Relaxed crystal structures

Sr2CoMoO6 (Fm-3m), relaxed in r2SCAN+U:
{"group": "Fm-3m", "cell": {"a": 7.918}, "sites": [["Sr", "8c", 0.25, 0.25, 0.25], ["Co", "4a", 0, 0, 0], ["Mo", "4b", 0.5, 0.5, 0.5], ["O", "24e", 0.259, 0, 0]]}

La2CoCrO6 (P21/c), relaxed in r2SCAN+U:
{"group": "P2_1/n", "cell": {"a": 5.478, "b": 5.437, "c": 7.704, "beta": 90.09}, "sites": [["La", "4e", 0.9958, 0.0201, 0.2505], ["Co", "2b", 0.5, 0, 0], ["Cr", "2c", 0.5, 0, 0.5], ["O", "4e", 0.0646, 0.4935, 0.2527], ["O", "4e", 0.723, 0.2719, 0.0344], ["O", "4e", 0.7291, 0.2768, 0.4653]]}

MgCoO2 (Fd-3m), relaxed in r2SCAN+U:
{"group": "Fd-3m", "origin": 2, "cell": {"a": 8.47}, "sites": [["Mg", "16c", 0, 0, 0], ["Co", "16d", 0.5, 0.5, 0.5], ["O", "32e", 0.2475, 0.2475, 0.2475]]}

Mg2Co3O5 (P-1), relaxed in r2SCAN+U:
{"group": "P-1", "cell": {"a": 5.173, "b": 5.211, "c": 8.487, "alpha": 114.17, "beta": 66.21, "gamma": 99.68}, "sites": [["Co", "1a", 0, 0, 0], ["Co", "1b", 0, 0, 0.5], ["Co", "2i", 0.8035, 0.5977, 0.6989], ["Co", "2i", 0.4012, 0.8022, 0.1006], ["Mg", "2i", 0.7996, 0.5998, 0.1994], ["Mg", "2i", 0.4007, 0.7999, 0.5999], ["O", "2i", -0.0072, -0.0012, 0.252], ["O", "2i", 0.8043, 0.5959, 0.9508], ["O", "2i", 0.7942, 0.597, 0.4478], ["O", "2i", 0.4061, 0.8027, 0.3512], ["O", "2i", 0.4007, 0.7953, 0.8463]]}

Cu2Mg3Co5O10 (P-1), relaxed in r2SCAN+U:
{"group": "P-1", "cell": {"a": 5.15, "b": 5.145, "c": 8.833, "alpha": 115.64, "beta": 64.9, "gamma": 100.69}, "sites": [["Mg", "1a", 0, 0, 0], ["Co", "1b", 0, 0, 0.5], ["Co", "2i", 0.8011, 0.5991, 0.6988], ["Co", "2i", 0.3993, 0.7982, 0.0997], ["Cu", "2i", 0.8012, 0.5979, 0.2005], ["Mg", "2i", 0.3988, 0.7978, 0.5984], ["O", "2i", -0.0097, -0.0142, 0.2457], ["O", "2i", 0.8052, 0.6003, 0.9317], ["O", "2i", 0.7924, 0.6045, 0.4692], ["O", "2i", 0.4108, 0.8043, 0.3502], ["O", "2i", 0.3881, 0.7966, 0.8508]]}

CaCoO2 (Fd-3m), relaxed in r2SCAN+U:
{"group": "Fd-3m", "origin": 2, "cell": {"a": 9.029}, "sites": [["Ca", "16c", 0, 0, 0], ["Co", "16d", 0.5, 0.5, 0.5], ["O", "32e", 0.2571, 0.2571, 0.2571]]}

Mg2NiCo2O5 (P-1), relaxed in r2SCAN+U:
{"group": "P-1", "cell": {"a": 5.17, "b": 5.175, "c": 8.459, "alpha": 114.04, "beta": 66.07, "gamma": 99.56}, "sites": [["Ni", "1a", 0, 0, 0], ["Ni", "1b", 0, 0, 0.5], ["Co", "2i", 0.8031, 0.5982, 0.6989], ["Co", "2i", 0.4012, 0.8025, 0.1004], ["Mg", "2i", 0.7997, 0.6, 0.1997], ["Mg", "2i", 0.3991, 0.8, 0.6003], ["O", "2i", -0.0062, -0.001, 0.2518], ["O", "2i", 0.8051, 0.6017, 0.9518], ["O", "2i", 0.7948, 0.6013, 0.449], ["O", "2i", 0.4023, 0.8032, 0.3528], ["O", "2i", 0.3948, 0.797, 0.8484]]}

Mg2NiCo2O5 (Immm), relaxed in r2SCAN+U:
{"group": "Immm", "cell": {"a": 2.988, "b": 14.912, "c": 4.219}, "sites": [["Ni", "2a", 0, 0, 0], ["Co", "4g", 0, 0.2006, 0], ["Mg", "4g", 0, 0.4014, 0], ["O", "2c", 0.5, 0.5, 0], ["O", "4h", 0, 0.1972, 0.5], ["O", "4h", 0, 0.4013, 0.5]]}
